Relaxed structures from a DFT study of the reaction Sb2(g) → Sb2* (adsorption of a growth species) on clean Ge(001)-2×1

They can include metastable forms and reference structures, such as a clean host or a free molecule. Learned potentials proposed many of the starting structures, and made any amorphous part.

A slab (Ge112H32Sb2), relaxed in r2SCAN+rVV10 with the first 64 atoms held:
146
Lattice="16.001 0 0 0 16.001 0 0 0 25" pbc="T T F"
H 2 0.829 6
H 6 0.829 6
H 10.001 0.829 6
H 14.001 0.829 6
H 2 3.171 6
H 6 3.171 6
H 10.001 3.171 6
H 14.001 3.171 6
H 2 4.829 6
H 6 4.829 6
H 10.001 4.829 6
H 14.001 4.829 6
H 2 7.171 6
H 6 7.171 6
H 10.001 7.171 6
H 14.001 7.171 6
H 2 8.83 6
H 6 8.83 6
H 10.001 8.83 6
H 14.001 8.83 6
H 2 11.172 6
H 6 11.172 6
H 10.001 11.172 6
H 14.001 11.172 6
H 2 12.83 6
H 6 12.83 6
H 10.001 12.83 6
H 14.001 12.83 6
H 2 15.172 6
H 6 15.172 6
H 10.001 15.172 6
H 14.001 15.172 6
Ge 2 2 7
Ge 6 2 7
Ge 10.001 2 7
Ge 14.001 2 7
Ge 2 6 7
Ge 6 6 7
Ge 10.001 6 7
Ge 14.001 6 7
Ge 2 10.001 7
Ge 6 10.001 7
Ge 10.001 10.001 7
Ge 14.001 10.001 7
Ge 2 14.001 7
Ge 6 14.001 7
Ge 10.001 14.001 7
Ge 14.001 14.001 7
Ge 0 2 8.414
Ge 4 2 8.414
Ge 8.001 2 8.414
Ge 12.001 2 8.414
Ge 0 6 8.414
Ge 4 6 8.414
Ge 8.001 6 8.414
Ge 12.001 6 8.414
Ge 0 10.001 8.414
Ge 4 10.001 8.414
Ge 8.001 10.001 8.414
Ge 12.001 10.001 8.414
Ge 0 14.001 8.414
Ge 4 14.001 8.414
Ge 8.001 14.001 8.414
Ge 12.001 14.001 8.414
Ge 7.946 0.002 9.827
Ge 12.015 0.002 9.822
Ge 15.956 0.006 9.814
Ge 4.064 3.998 9.822
Ge 8 4.001 9.835
Ge 12.054 4.002 9.835
Ge 15.981 4.005 9.834
Ge 4.012 7.998 9.82
Ge 7.932 7.993 9.815
Ge 12.014 7.995 9.815
Ge 15.946 7.995 9.816
Ge 4.061 12.003 9.824
Ge 7.972 12.007 9.82
Ge 12.033 12 9.828
Ge 15.99 12.003 9.822
Ge 4.03 15.999 9.829
Ge 1.981 0.003 11.143
Ge 2.033 4.003 11.144
Ge 1.968 7.999 11.144
Ge 9.971 7.961 11.123
Ge 2.031 12.002 11.149
Ge 9.978 0.005 11.153
Ge 10.037 4.024 11.188
Ge 9.999 12.016 11.163
Ge 13.987 0.034 11.302
Ge 6.032 3.99 11.324
Ge 14.018 4.024 11.347
Ge 5.965 7.987 11.32
Ge 13.98 7.981 11.308
Ge 6.024 12.002 11.335
Ge 14.017 12.006 11.306
Ge 5.988 15.988 11.346
Ge 2.007 2.002 12.532
Ge 9.997 1.997 12.548
Ge 2.002 6.002 12.538
Ge 1.989 9.999 12.536
Ge 9.864 9.972 12.454
Ge 2.018 14.005 12.534
Ge 10.031 6.02 12.591
Ge 9.978 14.018 12.551
Ge 14.043 9.992 12.741
Ge 14.067 14.03 12.731
Ge 6.01 1.994 12.797
Ge 14.009 2.015 12.796
Ge 6.009 5.984 12.779
Ge 13.979 6.022 12.833
Ge 5.991 9.988 12.77
Ge 6.036 13.991 12.825
Ge 11.852 9.859 13.872
Ge 11.984 14.113 14.039
Ge 0.097 1.875 14.128
Ge 3.919 2.126 14.128
Ge 11.924 2.204 14.138
Ge 3.924 5.866 14.123
Ge 0.088 6.135 14.132
Ge 8.076 6.126 14.132
Ge 8.068 9.79 14.105
Ge 0.081 9.863 14.146
Ge 3.91 10.121 14.118
Ge 3.928 13.866 14.134
Ge 0.108 14.139 14.127
Ge 8.091 1.865 14.153
Ge 11.893 5.96 14.209
Ge 8.133 14.096 14.191
Ge 0.993 4.007 14.915
Ge 8.996 4.005 14.906
Ge 3.021 7.992 14.918
Ge 0.983 11.999 14.912
Ge 3.023 15.996 14.918
Ge 10.967 0.129 14.968
Ge 11.179 12.029 15.022
Ge 8.685 11.889 15.218
Ge 10.996 8.006 15.343
Ge 0.629 0.006 15.746
Ge 3.382 4 15.739
Ge 3.374 11.99 15.737
Ge 11.369 4.042 15.759
Ge 0.626 7.992 15.757
Ge 8.495 7.985 15.782
Ge 8.59 15.999 15.787
Sb 12.126 9.893 16.819
Sb 10.138 11.833 17.488

A slab (Ge112H32Sb2), relaxed in r2SCAN+rVV10 with the first 64 atoms held:
146
Lattice="16.001 0 0 0 16.001 0 0 0 25" pbc="T T F"
H 2 0.829 6
H 6 0.829 6
H 10.001 0.829 6
H 14.001 0.829 6
H 2 3.171 6
H 6 3.171 6
H 10.001 3.171 6
H 14.001 3.171 6
H 2 4.829 6
H 6 4.829 6
H 10.001 4.829 6
H 14.001 4.829 6
H 2 7.171 6
H 6 7.171 6
H 10.001 7.171 6
H 14.001 7.171 6
H 2 8.83 6
H 6 8.83 6
H 10.001 8.83 6
H 14.001 8.83 6
H 2 11.172 6
H 6 11.172 6
H 10.001 11.172 6
H 14.001 11.172 6
H 2 12.83 6
H 6 12.83 6
H 10.001 12.83 6
H 14.001 12.83 6
H 2 15.172 6
H 6 15.172 6
H 10.001 15.172 6
H 14.001 15.172 6
Ge 2 2 7
Ge 6 2 7
Ge 10.001 2 7
Ge 14.001 2 7
Ge 2 6 7
Ge 6 6 7
Ge 10.001 6 7
Ge 14.001 6 7
Ge 2 10.001 7
Ge 6 10.001 7
Ge 10.001 10.001 7
Ge 14.001 10.001 7
Ge 2 14.001 7
Ge 6 14.001 7
Ge 10.001 14.001 7
Ge 14.001 14.001 7
Ge 0 2 8.414
Ge 4 2 8.414
Ge 8.001 2 8.414
Ge 12.001 2 8.414
Ge 0 6 8.414
Ge 4 6 8.414
Ge 8.001 6 8.414
Ge 12.001 6 8.414
Ge 0 10.001 8.414
Ge 4 10.001 8.414
Ge 8.001 10.001 8.414
Ge 12.001 10.001 8.414
Ge 0 14.001 8.414
Ge 4 14.001 8.414
Ge 8.001 14.001 8.414
Ge 12.001 14.001 8.414
Ge 4.016 0 9.827
Ge 7.941 0 9.826
Ge 12.013 0 9.826
Ge 15.937 0 9.824
Ge 4.058 3.998 9.82
Ge 7.988 3.999 9.822
Ge 12.057 3.999 9.826
Ge 15.985 3.999 9.823
Ge 4.012 8 9.824
Ge 7.952 8 9.823
Ge 12.016 8 9.825
Ge 15.936 8 9.824
Ge 4.058 12.003 9.82
Ge 7.989 12.003 9.822
Ge 12.057 12.001 9.826
Ge 15.986 12.003 9.823
Ge 1.968 0.001 11.144
Ge 2.03 4.001 11.143
Ge 1.968 8 11.144
Ge 2.03 12.003 11.143
Ge 9.97 0 11.154
Ge 10.025 4.007 11.152
Ge 9.977 8.001 11.155
Ge 10.025 11.998 11.153
Ge 5.975 -0.001 11.334
Ge 13.97 0 11.331
Ge 6.027 3.988 11.317
Ge 14.029 3.999 11.326
Ge 5.979 7.999 11.317
Ge 13.973 8 11.333
Ge 6.027 12.01 11.318
Ge 14.03 12.002 11.325
Ge 2 2.002 12.532
Ge 10.006 2.004 12.539
Ge 1.999 6 12.534
Ge 10.038 6.001 12.538
Ge 2 10.002 12.53
Ge 10.037 10.002 12.534
Ge 2 14.002 12.534
Ge 10.006 13.999 12.543
Ge 6.003 2 12.797
Ge 14.001 2.001 12.791
Ge 5.979 5.992 12.764
Ge 13.998 5.992 12.789
Ge 5.979 10.006 12.766
Ge 13.999 10.009 12.788
Ge 6.003 13.999 12.795
Ge 14.001 14 12.79
Ge 0.088 1.87 14.128
Ge 8.093 1.855 14.137
Ge 3.911 2.128 14.127
Ge 11.917 2.131 14.136
Ge 3.91 5.867 14.129
Ge 11.915 5.9 14.119
Ge 8.076 6.017 14.079
Ge 0.084 6.126 14.123
Ge 0.086 9.871 14.121
Ge 8.077 9.979 14.078
Ge 3.908 10.131 14.127
Ge 11.914 10.101 14.113
Ge 3.914 13.87 14.13
Ge 11.921 13.87 14.14
Ge 0.087 14.127 14.128
Ge 8.092 14.142 14.139
Ge 11.014 -0.001 14.919
Ge 0.988 4 14.914
Ge 9.041 3.952 14.937
Ge 3.012 7.998 14.914
Ge 0.986 11.997 14.915
Ge 9.042 12.045 14.937
Ge 3.012 15.999 14.915
Ge 8.854 7.998 15.33
Ge 11.343 8.004 15.264
Ge 3.379 3.997 15.743
Ge 11.422 4.024 15.736
Ge 0.62 7.998 15.735
Ge 3.378 12 15.743
Ge 11.424 11.973 15.733
Ge 0.622 15.999 15.739
Ge 8.625 -0.001 15.753
Sb 11.38 8.034 17.929
Sb 8.724 8.011 17.97
